Relaxed surfaces of ZnNiAl4O8 (F-43m)

Miller indices refer to the conventional cell with roughly a = 8.2 Å. A slab's termination, or an adsorbate's site, needn't be the most stable one. Unless it was free, the lattice is the bulk crystal's, which may come from another functional.

A (100) slab with H added as an adsorbate (32 Al, 1 H, 8 Ni, 64 O and 8 Zn atoms, net moment 1 μB), relaxed in r2SCAN+U with the first 30 atoms held:
113
Lattice="11.4792 0 0 5.7396 11.3946 0 0 0 22.0667" pbc="T T F"
O 5.732 1.534 6.471
O 11.48 1.696 6.545
O 5.74 4.002 6.546
O 11.469 4.163 6.472
O 5.736 7.349 6.546
O 11.468 7.294 6.478
O 5.735 9.743 6.545
O 11.469 9.799 6.479
O 2.982 1.579 6.735
O 8.512 1.606 6.717
O 2.772 4.091 6.717
O 8.721 4.119 6.736
O 8.711 7.281 6.739
O 14.25 7.283 6.729
O 8.711 9.81 6.738
O 14.25 9.81 6.73
Ni 4.334 0.004 6.758
Zn 7.094 0.012 6.772
Al 10.095 2.829 6.791
Al 12.871 2.818 6.772
Al 4.354 2.87 6.792
Al 7.13 2.877 6.771
Ni 10.073 5.694 6.756
Zn 12.832 5.685 6.775
Al 4.358 8.545 6.774
Al 7.112 8.546 6.761
Al 10.103 8.546 6.798
Al 12.857 8.546 6.775
Zn 11.472 0.003 7.527
Zn 5.729 5.694 7.529
O 1.581 2.82 8.602
O 9.899 2.832 8.614
O 4.09 2.855 8.623
O 7.394 2.873 8.609
O 7.373 8.539 8.593
O 9.854 8.549 8.641
O 13.103 8.548 8.613
O 15.563 8.548 8.583
O 4.09 0.003 8.731
Al 2.816 1.412 8.715
Al 8.65 1.428 8.717
Al 2.868 4.267 8.714
Al 8.614 4.279 8.716
O 9.842 5.707 8.741
Al 8.591 7.123 8.707
Al 14.361 7.121 8.712
Al 8.581 9.967 8.715
Al 14.353 9.971 8.723
O 7.377 0.018 8.754
O 4.162 5.684 8.757
O 7.324 5.692 8.775
O 13.117 5.695 8.752
O 7.316 11.378 8.786
O 15.632 11.386 8.768
Ni 5.744 2.849 9.628
Ni 5.726 8.536 9.619
Ni 11.487 8.571 9.642
Ni 11.483 2.869 9.744
Al 4.294 0.007 10.591
Al 7.178 0.037 10.637
O 2.881 1.258 10.612
O 8.608 1.304 10.603
O 2.868 4.408 10.591
O 8.638 4.45 10.619
Al 10.056 5.731 10.63
Al 12.933 5.717 10.648
O 14.368 6.933 10.592
O 8.613 6.965 10.624
O 8.629 10.122 10.628
O 14.327 10.178 10.63
Al 10.045 0.002 10.667
O 11.473 1.217 10.735
Al 4.304 5.678 10.65
Al 7.187 5.694 10.67
O 5.774 6.952 10.732
O 5.756 10.103 10.731
O 11.442 10.169 10.742
Al 7.192 11.373 10.729
O 5.722 1.258 10.758
O 5.742 4.439 10.761
O 11.486 4.527 10.772
O 11.451 6.99 10.751
Zn 2.904 2.863 11.888
Zn 8.647 2.855 11.93
Zn 8.611 8.534 11.925
Al 11.52 9.886 12.544
O 1.193 0.007 12.628
Al 5.811 1.53 12.575
Al 11.521 1.473 12.576
Al 5.707 4.22 12.592
Al 11.541 4.223 12.597
O 4.461 5.789 12.589
O 12.808 5.835 12.592
Al 5.72 7.203 12.553
Al 11.515 7.198 12.575
Zn 14.373 7.175 12.635
Al 5.764 9.939 12.564
Ni 14.365 9.957 12.643
O 12.699 11.332 12.611
O 15.915 11.275 12.594
O 4.51 0.018 12.686
O 6.891 5.699 12.697
O 10.335 2.841 12.814
O 6.959 2.881 12.828
O 12.714 2.869 12.798
O 10.379 5.706 12.769
O 6.891 8.545 12.824
O 10.344 8.565 12.831
O 4.562 2.836 12.851
O 4.421 8.55 12.887
O 12.813 8.583 12.879
H 3.626 0.042 13.086
Ni 8.626 5.697 13.334

A (100) slab (32 Al, 8 Ni, 64 O and 8 Zn atoms), relaxed in r2SCAN+U with the first 30 atoms held:
112
Lattice="11.4792 0 0 5.7396 11.3946 0 0 0 22.0667" pbc="T T F"
O 5.732 1.534 6.471
O 11.48 1.696 6.545
O 5.74 4.002 6.546
O 11.469 4.163 6.472
O 5.736 7.349 6.546
O 11.468 7.294 6.478
O 5.735 9.743 6.545
O 11.469 9.799 6.479
O 2.982 1.579 6.735
O 8.512 1.606 6.717
O 2.772 4.091 6.717
O 8.721 4.119 6.736
O 8.711 7.281 6.739
O 14.25 7.283 6.729
O 8.711 9.81 6.738
O 14.25 9.81 6.73
Ni 4.334 0.004 6.758
Zn 7.094 0.012 6.772
Al 10.095 2.829 6.791
Al 12.871 2.818 6.772
Al 4.354 2.87 6.792
Al 7.13 2.877 6.771
Ni 10.073 5.694 6.756
Zn 12.832 5.685 6.775
Al 4.358 8.545 6.774
Al 7.112 8.546 6.761
Al 10.103 8.546 6.798
Al 12.857 8.546 6.775
Zn 11.472 0.003 7.527
Zn 5.729 5.694 7.529
O 1.583 2.82 8.606
O 9.895 2.83 8.612
O 4.083 2.859 8.625
O 7.4 2.871 8.609
O 7.37 8.55 8.593
O 13.106 8.539 8.617
O 15.568 8.537 8.582
O 9.845 8.554 8.639
O 7.383 0.006 8.726
Al 2.826 1.406 8.737
Al 8.648 1.43 8.702
Al 2.864 4.262 8.721
Al 8.614 4.275 8.735
O 9.835 5.708 8.744
Al 8.588 7.133 8.706
Al 14.361 7.12 8.712
Al 8.588 9.983 8.733
Al 14.354 9.957 8.7
O 15.635 11.375 8.734
O 4.085 0.008 8.766
O 4.156 5.688 8.765
O 7.32 5.694 8.772
O 13.121 5.698 8.753
O 7.303 11.382 8.809
Ni 5.746 2.851 9.61
Ni 5.729 8.541 9.619
Ni 11.481 8.576 9.629
Ni 11.475 2.864 9.729
Al 7.162 0.005 10.574
O 8.62 1.247 10.564
O 2.858 1.271 10.646
O 2.858 4.413 10.616
O 8.628 4.491 10.645
Al 12.919 5.719 10.633
Al 10.044 5.759 10.633
O 14.362 6.926 10.619
O 8.603 7.003 10.61
O 8.608 10.129 10.65
O 14.346 10.142 10.589
Al 15.791 11.366 10.598
Al 4.285 0.01 10.733
O 11.448 1.22 10.735
O 5.763 1.279 10.731
O 5.726 4.441 10.738
O 11.495 4.522 10.735
Al 4.301 5.677 10.651
Al 7.183 5.721 10.653
O 5.765 6.96 10.742
O 11.463 6.993 10.743
O 11.493 10.155 10.738
O 5.725 10.102 10.757
Al 7.189 11.378 10.757
Zn 2.882 2.845 11.919
Zn 8.605 8.565 11.932
Zn 8.606 1.651 12.497
O 4.64 0.021 12.634
O 7.149 0.011 12.572
Al 5.724 1.488 12.558
Al 11.493 1.481 12.561
Al 5.719 4.237 12.557
Al 11.512 4.27 12.555
O 7.002 5.599 12.619
O 10.223 5.618 12.63
O 4.501 5.805 12.624
O 12.728 5.833 12.633
Al 5.765 7.176 12.561
Al 11.455 7.2 12.561
Zn 14.351 7.178 12.643
Al 5.746 9.919 12.583
Al 11.463 9.942 12.564
Ni 14.341 9.895 12.585
O 15.804 11.382 12.584
O 1.09 0.005 12.652
Ni 8.618 4.316 12.662
O 4.59 2.878 12.822
O 12.625 2.886 12.778
O 6.889 8.531 12.841
O 10.324 8.552 12.827
O 7.045 2.857 12.885
O 10.182 2.858 12.866
O 4.424 8.571 12.895
O 12.784 8.597 12.888
